Relaxed structures from a DFT study of one Ni atom on free-standing monolayer h-BN with a single N vacancy

They can include metastable forms and reference structures, such as a clean host or a free molecule. Learned potentials proposed many of the starting structures, and made any amorphous part.

A slab (B36N35Ni, net moment 1 μB), relaxed in r2SCAN+rVV10:
72
Lattice="14.9964 0 0 -7.4982 12.9873 0 0 0 14" pbc="T T F"
B 6.23 0.712 6.233
B 8.73 0.712 6.229
N 6.23 2.155 6.233
N 8.731 2.155 6.228
B 7.48 2.876 6.223
B 9.98 2.876 6.249
N 4.981 4.319 6.233
N 7.48 4.319 6.219
N 9.98 4.319 6.226
B -1.268 5.042 6.247
B 3.731 5.041 6.233
B 6.231 5.041 6.223
B 8.73 5.041 6.22
B 11.23 5.041 6.226
N -1.268 6.484 6.209
N 1.232 6.484 6.211
N 3.731 6.484 6.214
N 6.231 6.484 6.228
N 8.73 6.484 6.226
N 11.229 6.484 6.21
B -2.517 7.205 6.207
B -0.018 7.205 6.203
B 2.482 7.205 6.209
B 4.981 7.206 6.229
B 7.48 7.206 6.249
B 9.98 7.206 6.226
N -2.517 8.648 6.209
N -0.018 8.648 6.193
N 2.482 8.648 6.209
B -3.766 9.369 6.248
B -1.268 9.37 6.203
B 1.232 9.37 6.202
B 3.73 9.369 6.246
N -1.268 10.813 6.211
N 1.232 10.813 6.209
B -0.018 11.535 6.209
B 2.481 11.534 6.246
N -0.018 12.978 6.215
B 3.733 0.712 6.333
B 11.228 0.712 6.324
N 3.731 2.154 6.315
N 11.23 2.154 6.305
B 2.482 2.878 6.333
B 4.981 2.876 6.257
B 12.479 2.878 6.325
N -0.018 4.32 6.283
N 2.481 4.319 6.261
N 12.48 4.319 6.253
B 1.232 5.042 6.251
N 4.981 8.649 6.254
N 7.48 8.649 6.304
N 9.98 8.649 6.254
B 6.23 9.369 6.323
B 8.731 9.369 6.325
N -3.766 10.812 6.284
N 3.73 10.812 6.278
B -2.516 11.534 6.251
N -2.518 12.977 6.261
N 2.482 12.977 6.254
N 1.23 2.16 6.439
N 13.731 2.16 6.434
B -0.018 2.884 6.392
N 6.225 10.813 6.429
N 8.736 10.812 6.433
B -5.01 11.531 6.393
B 4.974 11.531 6.386
N -5.013 12.973 6.441
N 4.977 12.973 6.432
B 7.48 11.495 6.648
B 1.267 0.732 6.658
B 13.693 0.732 6.652
Ni 7.477 12.975 7.807

A slab (B36N35Ni, net moment 1 μB), relaxed in r2SCAN+rVV10:
72
Lattice="14.9964 0 0 -7.4982 12.9873 0 0 0 14" pbc="T T F"
Ni 7.476 12.975 6.19
B 1.267 0.732 7.336
B 13.694 0.731 7.349
B 7.48 11.494 7.347
N 1.23 2.16 7.555
N 13.731 2.16 7.565
B -0.018 2.884 7.605
N 6.225 10.812 7.567
N 8.735 10.813 7.564
B -5.01 11.531 7.604
B 4.974 11.531 7.613
N -5.013 12.973 7.555
N 4.977 12.973 7.568
B 3.733 0.712 7.662
B 11.228 0.712 7.676
N 3.731 2.155 7.68
N 11.23 2.154 7.695
B 2.482 2.878 7.662
B 4.981 2.876 7.739
B 12.479 2.878 7.674
N -0.018 4.321 7.715
N 2.481 4.319 7.736
N 12.48 4.319 7.745
B 1.232 5.042 7.747
B 7.48 7.206 7.749
N 4.981 8.649 7.747
N 7.48 8.649 7.693
N 9.98 8.649 7.745
B 6.23 9.368 7.675
B 8.731 9.369 7.673
N -3.766 10.812 7.714
N 3.73 10.812 7.724
B -2.516 11.534 7.747
N -2.518 12.977 7.736
N 2.482 12.977 7.747
B 6.23 0.712 7.764
B 8.73 0.712 7.771
N 6.23 2.155 7.763
N 8.731 2.155 7.77
B 7.48 2.876 7.774
B 9.98 2.876 7.75
N 4.981 4.319 7.763
N 7.48 4.319 7.778
N 9.98 4.319 7.773
B -1.268 5.042 7.752
B 3.731 5.041 7.764
B 6.231 5.041 7.774
B 8.73 5.041 7.779
B 11.23 5.041 7.773
N -1.268 6.484 7.792
N 1.232 6.484 7.79
N 3.731 6.484 7.785
N 6.231 6.484 7.77
N 8.73 6.484 7.772
N 11.229 6.484 7.79
B -2.517 7.205 7.794
B -0.018 7.205 7.799
B 2.482 7.205 7.792
B 4.981 7.205 7.771
B 9.98 7.206 7.773
N -2.517 8.648 7.792
N -0.018 8.648 7.81
N 2.482 8.648 7.794
B -3.766 9.37 7.751
B -1.268 9.37 7.799
B 1.232 9.37 7.801
B 3.73 9.369 7.756
N -1.268 10.813 7.789
N 1.232 10.813 7.795
B -0.018 11.535 7.792
B 2.481 11.534 7.756
N -0.018 12.978 7.785
